Relaxed point defects in CsIO3 (R3m)

Each is one defect in a periodic cell, named by the atoms that it adds and removes. Nearby atoms may have rearranged, and its site needn't be the most stable one. Unless it was free, the lattice is the bulk crystal's, which may come from another functional.

One interstitial Li atom (Cs10I10LiO30, charge +1), loosely relaxed in r2SCAN:
51
Lattice="-3.3161 5.7436 8.1219 -9.9482 -1.9145 -2.7073 -3.3161 -9.5726 2.7073" pbc="T T T"
Cs -9.925 -5.766 -0.069
O -6.62 -6.047 0.346
O -11.351 -2.774 0.255
O -4.634 -2.77 0.293
O -8.576 -2.737 0.29
O -9.993 -0.342 0.32
O -11.883 -8.49 0.355
O -3.326 -0.323 0.372
I -9.981 -1.961 1.127
I -6.681 -7.645 1.191
I -3.318 -1.912 1.217
Cs -9.974 -9.559 2.671
Cs -6.634 -3.834 2.661
O -12.214 -0.903 2.945
O -11.341 -6.552 2.996
O -8.56 -6.551 2.978
O -3.311 -4.162 3.019
O -9.952 -4.142 2.972
O -8.023 -0.786 3.04
O -5.227 -0.801 3.005
O -6.615 1.612 3.031
O -4.707 -6.561 3.069
I -9.946 -5.744 3.818
I -3.315 -5.747 3.9
I -6.615 0.002 3.86
Cs -9.963 -1.901 5.323
Cs -13.267 -7.677 5.36
Cs -6.629 -7.645 5.357
Cs -3.312 -1.943 5.374
Cs -13.238 3.812 5.402
O -7.972 -4.603 5.65
O -10.989 1.035 5.634
O -11.876 -4.579 5.678
O -5.195 -4.642 5.731
O -13.349 -2.231 5.747
O -6.571 -2.214 5.744
O -14.642 -4.695 5.78
O -9.832 3.545 5.773
O -3.385 3.542 5.778
O -8.208 1.311 6.05
O -5.042 1.332 6.045
I -6.595 -3.837 6.544
I -13.26 -3.835 6.581
I -9.816 1.962 6.644
I -3.431 1.958 6.648
Li -6.624 2.04 7.043
Cs -9.93 -5.453 7.801
Cs -6.651 -0.412 8.343
O -11.372 -2.683 8.428
O -5.312 2.986 8.41
O -8.603 -2.736 8.503

One interstitial Li atom (Cs10I10LiO30, charge -1), loosely relaxed in r2SCAN:
51
Lattice="-3.3161 5.7436 8.1219 -9.9482 -1.9145 -2.7073 -3.3161 -9.5726 2.7073" pbc="T T T"
Cs -10.013 -5.667 -0.094
Cs -6.609 -0.019 0.003
Cs -13.015 -11.358 0.13
I -2.763 -1.57 0.112
O -4.4 -2.543 0.349
O -11.948 -8.274 0.418
O -11.355 -2.665 0.428
O -9.933 -0.266 0.389
O -8.596 -2.691 0.468
I -6.713 -7.696 1.161
I -9.994 -1.85 1.284
Li -4.194 -2.481 2.259
O -6.952 -9.272 2.697
Cs -6.882 -4.059 2.698
Cs -3.336 1.769 2.658
Cs -10.067 1.841 2.788
Cs -13.265 -3.742 2.852
O -11.921 -0.706 2.879
O -8.749 -6.523 3.016
O -6.55 1.298 2.974
O -11.529 -6.504 3.115
O -10.095 -4.115 3.149
O -4.758 -6.485 3.166
O -3.505 -4.017 3.186
O -5.257 -1.145 3.155
O -8.025 -1.011 3.188
I -10.098 -5.749 3.925
I -3.406 -5.639 4.008
I -6.598 -0.218 3.959
Cs -10.047 -1.849 5.454
O -8.037 -4.63 5.711
O -4.714 1.041 5.658
O -11.922 -4.68 5.772
O -13.284 -2.282 5.796
O -8.483 1.085 5.755
O -3.454 3.54 5.811
O -14.676 -4.668 5.909
O -5.279 -4.648 5.881
O -6.654 -2.242 5.865
O -11.255 1.142 5.869
O -9.855 3.493 5.86
I -3.401 1.895 6.605
I -6.706 -3.864 6.676
I -13.254 -3.849 6.684
I -9.823 1.872 6.695
Cs -9.991 -5.968 7.649
O -4.896 2.491 8.142
Cs -6.642 -0.002 8.191
O -11.404 -2.676 8.315
O -9.91 -0.353 8.271
O -8.619 -2.807 8.498

One interstitial Li atom (Cs10I10LiO30, atomic moments summing to 0.7 μB), loosely relaxed in r2SCAN:
51
Lattice="-3.3161 5.7436 8.1219 -9.9482 -1.9145 -2.7073 -3.3161 -9.5726 2.7073" pbc="T T T"
Cs -9.958 -1.999 -2.645
Cs -9.944 -5.692 -0.074
O -4.634 -2.782 -0.077
Cs -6.599 -0.019 -0.005
O -3.436 -0.315 0.209
O -11.258 -2.719 0.343
O -11.861 -8.55 0.407
O -6.581 -6.042 0.419
O -8.491 -2.664 0.371
O -9.936 -0.278 0.39
I -3.313 -1.933 1.085
I -6.684 -7.662 1.224
I -9.898 -1.894 1.219
Cs -6.546 -3.785 2.647
Cs -9.966 1.916 2.709
Cs -3.303 1.852 2.668
O -11.326 -6.52 3.007
O -8.547 -6.545 3.013
O -9.914 -4.123 3.017
O -12.191 -0.879 2.966
O -5.272 -0.753 3.027
O -6.655 1.661 3.048
O -4.682 -6.63 3.132
O -3.301 -4.23 3.056
O -8.059 -0.742 3.076
I -9.931 -5.731 3.851
I -6.644 0.054 3.896
I -3.291 -5.802 3.955
Cs -3.309 -1.924 5.323
Cs -9.978 -1.849 5.361
O -11.905 -4.557 5.676
O -7.976 -4.609 5.671
O -11.019 1.08 5.671
O -9.82 3.548 5.696
O -14.673 -4.692 5.817
O -5.202 -4.651 5.762
O -13.392 -2.222 5.773
O -6.576 -2.221 5.786
O -3.428 3.536 5.783
O -8.245 1.223 5.898
O -5.016 1.254 5.916
I -13.283 -3.829 6.601
I -6.603 -3.847 6.577
I -3.475 1.942 6.641
I -9.757 1.99 6.625
Li -6.633 1.955 6.9
Cs -9.965 -5.428 7.841
O -5.385 2.779 8.22
O -11.376 -2.63 8.399
Cs -6.671 -0.374 8.397
O -8.607 -2.747 8.521

One interstitial S atom (Cs10I10O30S, charge -2), loosely relaxed in r2SCAN:
51
Lattice="-3.3161 5.7436 8.1219 -9.9482 -1.9145 -2.7073 -3.3161 -9.5726 2.7073" pbc="T T T"
Cs -9.785 -1.916 -2.577
Cs -10.167 -5.671 -0.01
I -2.856 -1.721 -0.014
Cs -6.498 -0.023 0.165
O -6.52 -6.056 0.268
O -10.912 -2.602 0.37
O -11.798 -8.655 0.587
O -9.607 -0.203 0.636
O -8.185 -2.585 0.723
I -6.692 -7.682 1.174
I -9.687 -1.837 1.434
I -13.213 -7.922 1.475
S -3.332 -1.937 2.106
O -6.962 -9.428 2.549
Cs -3.352 1.558 2.71
Cs -6.407 -3.877 2.831
Cs -10.083 1.924 2.804
O -11.906 -0.705 2.892
O -11.366 -6.524 3.1
O -8.58 -6.492 3.098
O -10.011 -4.098 3.112
O -6.823 1.559 3.112
O -3.393 -4.459 3.285
O -5.496 -0.837 3.329
O -4.624 -6.918 3.405
O -8.232 -0.805 3.384
I -9.978 -5.712 3.925
I -6.82 0.053 4.14
Cs -3.341 -1.883 5.458
Cs -10.143 -1.812 5.497
O -4.686 1.031 5.641
O -12.033 -4.605 5.715
O -7.992 -4.51 5.685
O -8.739 1.059 5.658
O -10.036 3.515 5.749
O -3.459 3.536 5.82
O -14.778 -4.637 5.929
O -5.241 -4.557 5.915
O -13.419 -2.236 5.862
O -6.605 -2.145 5.968
O -11.438 1.193 6.063
I -3.389 1.882 6.6
I -13.35 -3.828 6.701
I -6.677 -3.794 6.711
I -9.921 1.961 6.69
Cs -10.006 -5.654 7.546
O -7.656 3.129 7.463
O -4.961 2.416 8.073
O -11.405 -2.576 8.303
Cs -6.707 0.041 8.282
O -8.632 -2.802 8.452

One interstitial S atom (Cs10I10O30S), loosely relaxed in r2SCAN:
51
Lattice="-3.3161 5.7436 8.1219 -9.9482 -1.9145 -2.7073 -3.3161 -9.5726 2.7073" pbc="T T T"
Cs -13.252 -11.472 0.017
Cs -9.905 -5.706 -0.046
O -11.74 -8.631 0.171
O -4.703 -2.793 0.336
O -11.331 -2.691 0.324
O -3.386 -0.364 0.33
O -6.701 -5.997 0.391
O -8.56 -2.692 0.35
O -9.932 -0.28 0.353
I -3.303 -1.981 1.15
I -9.953 -1.884 1.184
I -6.694 -7.581 1.262
O -2.981 -4.263 2.638
Cs -3.437 1.625 2.634
Cs -9.975 -9.564 2.71
Cs -13.195 -3.757 2.743
Cs -6.701 -3.805 2.655
O -4.572 -6.562 2.861
Cs -9.711 1.88 2.95
O -11.292 -6.558 3.031
O -11.875 -0.7 3.025
O -8.513 -6.489 3.147
O -9.963 -4.117 3.07
O -8.035 -0.854 3.136
O -5.259 -0.901 3.116
O -6.612 1.525 3.125
I -3.149 -5.757 3.648
I -9.963 -5.716 3.921
I -6.626 -0.077 3.968
O -4.721 -4.236 4.742
Cs -10.082 -1.857 5.398
Cs -6.782 3.823 5.45
O -11.915 -4.631 5.736
O -13.275 -2.214 5.711
O -4.7 1.17 5.699
O -3.344 3.602 5.689
O -14.689 -4.615 5.764
O -11.356 1.138 5.796
O -8.587 1.089 5.84
O -9.937 3.513 5.836
O -6.683 -2.285 5.854
S -5.227 -5.061 5.995
O -8.399 -4.447 5.958
I -3.335 1.998 6.549
I -13.298 -3.805 6.588
I -9.972 1.911 6.679
I -6.991 -3.75 6.874
Cs -6.606 0.006 8.024
O -5.232 3.049 8.351
O -8.638 -2.655 8.516
O -11.404 -2.646 8.565

One interstitial S atom (Cs10I10O30S, charge +2), loosely relaxed in r2SCAN:
51
Lattice="-3.3161 5.7436 8.1219 -9.9482 -1.9145 -2.7073 -3.3161 -9.5726 2.7073" pbc="T T T"
Cs -9.98 -5.747 -0.173
S -3.29 -1.938 -0.084
O -11.221 -2.891 0.217
O -11.793 -8.544 0.34
O -4.494 -2.699 0.286
O -8.535 -2.677 0.368
O -10.03 -0.357 0.362
O -3.369 -0.525 0.962
I -6.616 -7.656 1.074
I -9.924 -1.931 1.217
Cs -6.503 -3.901 2.538
Cs -9.959 -9.594 2.631
O -11.973 -1.034 2.818
O -8.509 -6.492 2.875
O -10.018 -4.135 2.89
O -5.48 -1.074 2.927
I -3.407 -0.957 2.852
O -6.611 1.471 2.92
O -11.296 -6.611 2.988
O -4.623 -6.565 2.977
O -3.197 -4.183 3.097
Cs -13.246 -4.12 3.143
O -8.146 -0.817 3.069
I -9.906 -5.731 3.734
I -3.236 -5.801 3.872
I -6.771 -0.019 3.905
Cs -6.574 -7.082 5.209
Cs -13.344 -7.628 5.301
Cs -10.069 -1.949 5.331
Cs -13.203 3.769 5.344
O -8.411 1.102 5.549
O -3.347 3.358 5.54
O -8.023 -4.391 5.577
O -4.792 0.964 5.573
O -11.218 1.072 5.562
O -11.96 -4.622 5.744
O -9.853 3.487 5.675
O -14.716 -4.64 5.84
O -5.272 -4.439 5.76
O -13.338 -2.238 5.774
O -6.623 -2.006 5.764
I -9.835 1.845 6.425
I -3.37 1.758 6.376
I -6.691 -3.635 6.549
I -13.315 -3.823 6.657
Cs -9.915 -5.724 7.501
Cs -6.605 0.025 8.184
O -9.906 -0.354 8.275
O -11.324 -2.764 8.415
O -8.545 -2.786 8.42
O -5.368 3.128 8.442

One interstitial S atom (Cs10I10O30S, charge -1, atomic moments summing to 0.7 μB), loosely relaxed in r2SCAN:
51
Lattice="-3.3161 5.7436 8.1219 -9.9482 -1.9145 -2.7073 -3.3161 -9.5726 2.7073" pbc="T T T"
Cs -9.869 -5.696 -0.004
Cs -6.662 0.016 0.062
O -11.696 -8.688 0.221
O -4.686 -2.808 0.344
O -11.359 -2.701 0.35
O -8.586 -2.675 0.345
O -6.681 -6.009 0.407
O -3.404 -0.355 0.397
O -9.988 -0.28 0.353
I -3.306 -1.987 1.184
I -9.977 -1.878 1.195
I -6.692 -7.584 1.305
O -2.87 -4.316 2.58
Cs -6.747 -3.792 2.688
Cs -3.487 1.661 2.738
O -4.521 -6.564 2.844
Cs -13.211 -3.731 2.795
Cs -9.771 1.9 2.908
O -11.269 -6.572 3.05
O -10.005 -4.121 3.043
O -8.096 -0.823 3.033
O -5.301 -0.912 3.086
O -11.845 -0.794 3.079
O -6.646 1.502 3.114
O -8.495 -6.455 3.183
I -3.103 -5.763 3.645
I -9.959 -5.693 3.949
I -6.689 -0.126 3.957
O -4.607 -4.176 4.638
Cs -10.071 -1.838 5.412
Cs -6.661 3.811 5.419
O -6.888 -2.157 5.482
O -14.641 -4.628 5.803
O -11.875 -4.626 5.769
O -8.467 -4.367 5.779
O -13.257 -2.219 5.797
O -4.679 1.1 5.775
O -11.347 1.153 5.829
O -9.912 3.523 5.844
O -3.301 3.512 5.757
S -5.274 -4.962 5.858
O -8.581 1.095 5.854
I -13.259 -3.826 6.648
I -3.299 1.919 6.624
I -7.009 -3.674 6.722
I -9.953 1.925 6.694
Cs -6.604 -0.068 7.997
O -5.221 3.076 8.384
O -8.662 -2.694 8.571
O -11.424 -2.635 8.631
Cs -6.628 -3.834 10.793

One interstitial S atom (Cs10I10O30S, charge +1, atomic moments summing to 0.7 μB), loosely relaxed in r2SCAN:
51
Lattice="-3.3161 5.7436 8.1219 -9.9482 -1.9145 -2.7073 -3.3161 -9.5726 2.7073" pbc="T T T"
O -3.32 -0.714 -0.307
S -3.317 -2.193 -0.227
Cs -10.04 -5.74 -0.136
Cs -6.53 -0.045 -0.036
O -11.068 -2.824 0.102
O -6.599 -6.015 0.275
O -11.792 -8.639 0.404
O -4.554 -2.754 0.36
O -9.932 -0.309 0.42
O -8.422 -2.637 0.455
I -6.64 -7.652 1.045
I -13.191 -7.794 1.198
I -9.875 -1.917 1.222
Cs -6.429 -3.872 2.616
I -3.312 -0.901 2.845
O -8.504 -6.513 2.905
O -10.007 -4.152 2.894
O -5.493 -1.005 2.879
O -11.931 -0.881 2.913
O -4.625 -6.687 3.04
O -11.292 -6.625 2.99
O -6.629 1.515 2.952
O -3.216 -4.3 3.057
O -8.139 -0.799 3.118
Cs -13.268 -4.127 3.182
I -9.908 -5.745 3.744
I -6.716 -0.015 3.897
Cs -6.605 -7.078 5.291
Cs -10.083 -1.91 5.327
Cs -13.33 -7.634 5.372
O -8.014 -4.364 5.573
O -4.792 1.044 5.638
O -11.282 1.106 5.648
O -3.392 3.45 5.631
O -8.485 1.089 5.653
O -9.863 3.498 5.727
O -11.986 -4.615 5.789
O -5.27 -4.463 5.819
O -13.397 -2.247 5.821
O -6.581 -2.013 5.779
O -14.747 -4.662 5.902
I -3.379 1.834 6.451
I -9.888 1.869 6.511
I -6.69 -3.633 6.576
I -13.347 -3.829 6.706
Cs -9.919 -5.656 7.466
Cs -3.37 5.651 8.048
Cs -6.627 -0.023 8.192
O -8.583 -2.696 8.282
O -11.366 -2.64 8.307
O -5.38 2.993 8.444

One interstitial P atom (Cs10I10O30P, charge -3), loosely relaxed in r2SCAN:
51
Lattice="-3.3161 5.7436 8.1219 -9.9482 -1.9145 -2.7073 -3.3161 -9.5726 2.7073" pbc="T T T"
Cs -10.113 -5.674 -0.065
Cs -6.547 -0.028 0.03
Cs -0.143 -0.052 0.206
O -11.081 -2.713 0.531
O -9.798 -0.291 0.533
O -11.88 -8.681 0.569
O -8.326 -2.619 0.647
I -6.826 -7.551 1.062
I -13.24 -7.842 1.436
I -9.775 -1.868 1.442
I -3.659 -1.802 1.509
O -6.892 -8.88 2.289
Cs -3.37 1.699 2.583
Cs -6.53 -3.873 2.759
O -11.313 -6.578 3.096
O -8.564 -6.485 3.142
O -11.633 -0.919 3.081
O -10.011 -4.135 3.155
O -6.771 1.722 3.243
O -4.692 -6.704 3.287
O -3.275 -4.355 3.276
O -8.094 -0.719 3.265
O -5.413 -0.652 3.43
I -9.975 -5.741 3.986
I -6.816 0.171 4.201
Cs -3.325 -1.894 5.348
O -2.892 3.365 5.265
Cs -13.216 -7.623 5.432
O -9.005 0.88 5.368
Cs -10.085 -1.921 5.457
O -4.392 1.039 5.518
O -9.935 3.48 5.616
O -12.062 -4.705 5.652
O -8.001 -4.733 5.698
O -5.235 -4.608 5.732
O -13.574 -2.446 5.805
O -6.692 -2.303 5.846
O -14.818 -4.884 5.913
O -11.626 1.331 5.935
I -3.118 1.966 6.401
I -6.658 -3.937 6.624
I -9.985 1.786 6.612
I -13.405 -4.028 6.68
O -6.972 1.991 7.108
O -4.866 3.424 7.178
Cs -10.194 -5.403 7.921
O -10.019 0.173 7.878
P -5.752 2.379 7.938
O -8.833 -2.586 8.172
O -11.601 -2.354 8.233
Cs -6.785 -0.553 8.431

One interstitial P atom (Cs10I10O30P, charge -1), loosely relaxed in r2SCAN:
51
Lattice="-3.3161 5.7436 8.1219 -9.9482 -1.9145 -2.7073 -3.3161 -9.5726 2.7073" pbc="T T T"
Cs -9.751 -5.548 0.097
O -11.216 -2.338 0.391
O -9.793 0.063 0.413
O -8.48 -2.408 0.473
O -11.744 -8.473 0.716
I -6.625 -7.579 0.91
I -3.147 -1.638 0.982
O -4.523 -4.453 1.138
I -9.859 -1.576 1.277
I -13.162 -7.791 1.557
P -3.212 -3.975 1.65
O -6.607 -8.88 2.232
Cs -9.655 -9.564 2.633
Cs -6.841 -3.904 2.64
O -8.744 -6.477 3.019
O -8.144 -0.659 3.029
O -5.385 -0.671 3.028
O -11.917 -0.588 3.01
O -6.752 1.743 3.027
O -11.516 -6.415 3.105
O -10.073 -4.059 3.055
O -4.524 -6.63 3.322
O -3.192 -4.047 3.253
I -10.08 -5.659 3.919
I -6.752 0.141 3.87
Cs -6.743 -7.766 5.182
Cs -3.318 -1.716 5.2
Cs -9.979 -1.865 5.3
O -6.572 -2.619 5.398
O -13.07 -2.331 5.374
Cs -13.345 -7.504 5.615
O -8.594 1.059 5.617
O -8.054 -4.907 5.731
O -14.61 -4.597 5.74
O -11.428 1.238 5.714
O -4.722 1.2 5.715
O -11.842 -4.712 5.831
O -5.277 -4.989 5.854
O -9.862 3.452 5.855
O -3.48 3.655 5.939
I -6.673 -4.041 6.511
I -13.205 -3.731 6.505
I -3.377 1.985 6.642
I -9.939 1.752 6.652
Cs -6.658 -0.53 7.435
O -10.057 -0.125 7.731
O -8.626 -2.642 8.039
Cs -16.465 -5.62 8.095
Cs -10.047 -5.63 8.08
O -11.423 -2.528 8.196
O -5.264 1.208 9.213

One interstitial P atom (Cs10I10O30P, charge +1), loosely relaxed in r2SCAN:
51
Lattice="-3.3161 5.7436 8.1219 -9.9482 -1.9145 -2.7073 -3.3161 -9.5726 2.7073" pbc="T T T"
Cs -9.953 -5.883 -0.072
Cs -6.578 -0.132 0.036
O -6.503 -6.094 0.241
O -9.967 -0.012 0.182
O -4.495 -3.055 0.32
O -11.934 -8.718 0.564
O -11.205 -2.892 0.561
O -8.497 -2.688 0.585
I -6.644 -7.701 1.128
P -3.198 -3.117 1.065
I -2.764 -0.548 1.2
I -9.91 -2.097 1.494
I -13.327 -8.254 1.602
O -7.08 -9.686 2.339
O -3.241 -3.609 2.482
Cs -6.389 -3.896 2.665
Cs -9.996 1.91 2.775
O -11.365 -6.166 2.918
O -9.911 -3.686 2.939
O -8.621 -6.213 2.973
O -11.828 -0.909 2.973
O -8.278 -0.787 3.049
O -5.508 -0.839 2.974
O -6.839 1.591 3.027
O -4.761 -6.888 3.307
I -9.997 -5.406 3.79
I -6.836 -0.019 3.869
Cs -3.53 -1.997 5.159
Cs -9.976 -1.85 5.529
Cs -6.636 3.709 5.508
Cs -7.078 -7.394 5.633
O -5.385 -4.753 5.741
O -14.476 -4.735 5.683
O -11.707 -4.651 5.705
O -13.199 -2.296 5.743
O -6.662 -2.3 5.681
O -4.65 0.906 5.71
O -8.169 -4.6 5.763
O -8.514 0.974 5.793
O -11.288 1.055 5.84
O -9.838 3.404 5.847
O -3.354 3.354 5.81
I -13.12 -3.904 6.556
I -6.728 -3.865 6.578
I -3.293 1.714 6.591
I -9.858 1.788 6.686
Cs -16.169 -5.908 7.881
Cs -6.595 -0.422 8.047
O -11.367 -2.632 8.322
O -5.279 2.296 8.402
O -8.558 -2.816 8.469

One interstitial P atom (Cs10I10O30P, charge +3), loosely relaxed in r2SCAN:
51
Lattice="-3.3161 5.7436 8.1219 -9.9482 -1.9145 -2.7073 -3.3161 -9.5726 2.7073" pbc="T T T"
Cs -9.683 -5.816 -0.039
O -11.392 -2.344 0.089
O -6.471 -6.106 0.225
O -8.644 -2.577 0.204
O -9.866 -0.072 0.241
O -11.888 -8.458 0.364
O -3.411 -0.265 0.62
I -9.963 -1.703 1.044
I -6.544 -7.689 1.104
I -13.259 -7.819 1.308
O -4.539 -2.736 1.409
O -2.211 -2.701 1.403
P -3.343 -3.861 1.513
I -3.444 -1.21 2.101
Cs -9.902 -9.585 2.506
Cs -6.984 -3.94 2.601
O -5.312 -0.511 2.682
O -11.468 -6.595 2.944
O -8.68 -6.595 2.929
O -10.089 -4.188 2.89
Cs -13.228 -3.902 2.916
O -11.865 -0.845 2.868
O -8.047 -0.76 2.895
O -4.674 -6.594 3.093
O -3.345 -4.083 3.136
O -6.807 1.718 3.077
I -10.068 -5.779 3.764
I -6.742 0.084 3.79
Cs -6.781 -7.362 5.341
O -6.559 -2.411 5.337
Cs -9.97 -2.014 5.279
Cs -13.156 3.725 5.272
Cs -13.321 -7.596 5.388
O -5.224 -4.791 5.642
O -8.047 -4.706 5.642
O -8.409 0.92 5.603
O -11.215 1.026 5.641
O -4.696 1.018 5.629
O -11.787 -4.621 5.733
O -13.272 -2.267 5.742
O -9.731 3.394 5.709
O -3.363 3.469 5.685
O -14.55 -4.733 5.764
I -6.614 -3.893 6.379
I -9.786 1.755 6.463
I -3.303 1.833 6.454
I -13.189 -3.867 6.594
Cs -6.517 -0.613 7.653
Cs -9.895 -5.701 8.063
O -11.258 -2.743 8.401
O -8.49 -2.838 8.451

One interstitial P atom (Cs10I10O30P, charge +5), loosely relaxed in r2SCAN:
51
Lattice="-3.3161 5.7436 8.1219 -9.9482 -1.9145 -2.7073 -3.3161 -9.5726 2.7073" pbc="T T T"
Cs -9.968 -5.915 -0.036
O -8.422 -3.038 0.109
O -6.696 -6.081 0.154
O -11.225 -2.851 0.155
O -11.848 -8.408 0.308
O -9.774 -0.513 0.306
O -4.228 -3.369 0.606
I -6.777 -7.677 1.018
I -9.821 -2.141 1.032
O -4.005 -0.267 0.994
I -3.44 -1.791 1.676
Cs -10.038 -9.367 2.561
Cs -6.602 -4.161 2.621
O -9.882 -4.136 2.791
O -8.502 -6.573 2.859
Cs -13.074 -4.047 2.864
O -6.048 1.142 2.913
O -11.282 -6.564 3.029
O -3.155 -4.021 3.033
O -4.837 -1.718 3.005
O -7.648 -1.084 3.027
O -4.657 -6.424 3.082
I -9.841 -5.709 3.699
I -6.198 -0.399 3.799
I -3.239 -5.637 3.879
Cs -6.412 -7.42 5.348
Cs -9.904 -1.918 5.292
Cs -13.128 -7.569 5.39
O -7.763 -4.497 5.411
O -11.876 -4.442 5.627
O -6.365 -2.115 5.598
O -3.113 0.81 5.614
O -14.613 -4.677 5.714
O -13.416 -2.123 5.655
O -11.097 1.064 5.749
O -5.028 -4.601 5.794
O -10.299 3.651 5.927
O -3.603 3.436 5.969
O -7.831 2.262 6.295
I -6.476 -3.737 6.424
I -13.287 -3.734 6.511
O -5.617 1.486 6.905
I -3.59 1.921 6.9
I -10.237 2.155 6.866
Cs -9.759 -5.377 7.31
P -6.762 2.508 7.328
O -5.99 3.796 7.641
O -8.73 -2.806 8.326
O -11.493 -2.712 8.31
Cs -6.778 -0.651 8.404
Cs -6.775 -3.671 10.662

One interstitial P atom (Cs10I10O30P, charge -2, atomic moments summing to 0.6 μB), loosely relaxed in r2SCAN:
51
Lattice="-3.3161 5.7436 8.1219 -9.9482 -1.9145 -2.7073 -3.3161 -9.5726 2.7073" pbc="T T T"
Cs -9.92 -1.92 -2.592
Cs -10.002 -5.69 -0.058
O -11.855 -8.651 0.461
O -11.154 -2.722 0.471
O -9.853 -0.297 0.472
O -8.391 -2.646 0.562
I -6.752 -7.649 1.043
I -13.222 -7.819 1.327
I -9.828 -1.884 1.36
I -3.957 -1.729 1.756
O -6.814 -8.999 2.257
Cs -9.919 -9.575 2.624
Cs -3.301 1.783 2.62
Cs -6.678 -4.07 2.688
Cs -13.265 -3.819 2.72
O -11.771 -0.902 3.046
O -11.364 -6.588 3.086
O -8.608 -6.582 3.119
O -9.981 -4.187 3.084
O -4.668 -6.67 3.16
O -3.229 -4.321 3.191
O -7.988 -0.753 3.166
O -6.821 1.755 3.214
O -5.287 -0.48 3.506
I -9.997 -5.777 3.952
I -6.82 0.206 4.166
Cs -13.277 -7.634 5.441
Cs -10.04 -1.94 5.405
O -8.903 0.857 5.392
O -3.094 3.437 5.511
O -9.91 3.419 5.602
O -7.979 -4.748 5.662
O -5.218 -4.703 5.728
O -11.947 -4.648 5.681
O -6.621 -2.34 5.733
O -14.703 -4.813 5.816
O -13.469 -2.369 5.805
O -4.583 1.111 5.755
O -11.569 1.23 5.837
I -3.183 1.941 6.531
I -6.628 -3.944 6.567
I -9.974 1.74 6.589
I -13.324 -3.971 6.655
O -7.129 2.143 7.304
O -4.92 3.438 7.724
Cs -10.029 -5.476 7.909
O -9.997 0.105 7.853
O -8.727 -2.635 8.157
O -11.514 -2.457 8.196
Cs -6.712 -0.548 8.228
P -6.099 2.658 8.267

One interstitial P atom (Cs10I10O30P, atomic moments summing to 0.6 μB), loosely relaxed in r2SCAN:
51
Lattice="-3.3161 5.7436 8.1219 -9.9482 -1.9145 -2.7073 -3.3161 -9.5726 2.7073" pbc="T T T"
Cs -10.013 -5.61 -0.124
O -11.175 -2.514 0.012
O -4.769 -2.689 0.232
O -8.45 -2.587 0.215
O -3.381 -0.305 0.199
O -11.956 -8.496 0.327
O -6.876 -6.146 0.255
O -9.807 -0.158 0.385
I -3.359 -1.904 1.043
I -9.86 -1.832 1.061
I -6.844 -7.71 1.16
Cs -12.869 -3.714 2.034
Cs -6.692 -3.885 2.329
O -11.345 -6.524 2.555
Cs -3.414 1.73 2.583
Cs -9.997 -9.541 2.75
O -9.933 -4.176 2.817
Cs -9.842 1.804 2.79
O -3.392 -4.165 2.935
O -8.622 -6.627 2.961
O -5.253 -0.95 3.009
O -11.773 -0.928 3.031
O -6.675 1.417 3.042
O -4.766 -6.54 3.093
O -8.007 -1.018 3.144
I -10.061 -5.775 3.688
I -3.346 -5.712 3.887
I -6.608 -0.157 3.92
O -8.915 -5.022 5.328
Cs -6.526 3.704 5.306
Cs -9.955 -2.028 5.36
O -4.595 1.101 5.528
O -11.363 1.111 5.701
O -8.586 1.093 5.731
O -9.97 3.517 5.7
I -7.098 -4.381 5.835
O -3.145 3.43 5.831
O -14.761 -4.476 6
O -11.942 -4.592 6.051
O -13.2 -2.166 6.065
O -5.669 -1.61 6.47
I -3.253 1.786 6.535
I -9.982 1.916 6.545
O -4.656 -3.953 6.562
I -13.163 -3.695 6.987
P -4.691 -2.544 7.102
Cs -6.905 0.124 8.262
O -5.309 3.016 8.316
O -11.578 -2.821 8.448
O -8.796 -2.756 8.431
Cs -6.733 -3.872 10.62

One interstitial P atom (Cs10I10O30P, charge +2, atomic moments summing to 0.6 μB), loosely relaxed in r2SCAN:
51
Lattice="-3.3161 5.7436 8.1219 -9.9482 -1.9145 -2.7073 -3.3161 -9.5726 2.7073" pbc="T T T"
Cs -10.014 -5.547 -0.128
O -11.082 -2.546 0.009
Cs -6.627 -0.02 0.024
O -11.857 -8.469 0.239
O -3.388 -0.362 0.162
O -6.955 -6.122 0.278
O -4.799 -2.749 0.294
O -8.346 -2.61 0.282
O -9.749 -0.163 0.316
I -3.353 -1.955 1.03
I -9.778 -1.817 1.038
I -6.936 -7.734 1.072
Cs -12.682 -3.725 2.125
Cs -3.25 1.67 2.505
Cs -6.62 -3.876 2.648
Cs -9.728 1.767 2.746
O -11.196 -6.581 2.763
O -3.307 -4.149 2.939
O -9.8 -4.184 2.995
O -7.912 -0.909 3.041
O -11.89 -0.833 2.993
O -8.437 -6.599 3.102
O -4.703 -6.538 3.07
O -5.134 -0.905 3.075
O -6.515 1.513 3.072
O -14.244 -5.764 3.834
I -9.918 -5.809 3.789
I -3.262 -5.731 3.825
I -6.532 -0.097 3.891
Cs -9.888 -1.885 5.293
Cs -6.868 3.67 5.404
O -11.488 1.21 5.586
O -3.605 3.31 5.564
O -10.024 3.564 5.634
O -14.932 -4.145 5.699
O -8.707 1.104 5.673
O -8.595 -4.655 5.805
O -11.991 -4.486 5.831
O -4.695 0.756 5.842
O -13.123 -2.003 5.923
O -6.367 -2.476 6.251
I -3.379 1.757 6.55
I -10.097 1.958 6.474
I -7.014 -4.612 6.735
I -13.147 -3.55 6.81
P -4.947 -2.546 6.878
Cs -6.995 0.103 8.137
O -11.691 -2.832 8.305
O -8.875 -2.746 8.343
O -5.331 2.959 8.259
Cs -6.739 -3.785 10.607
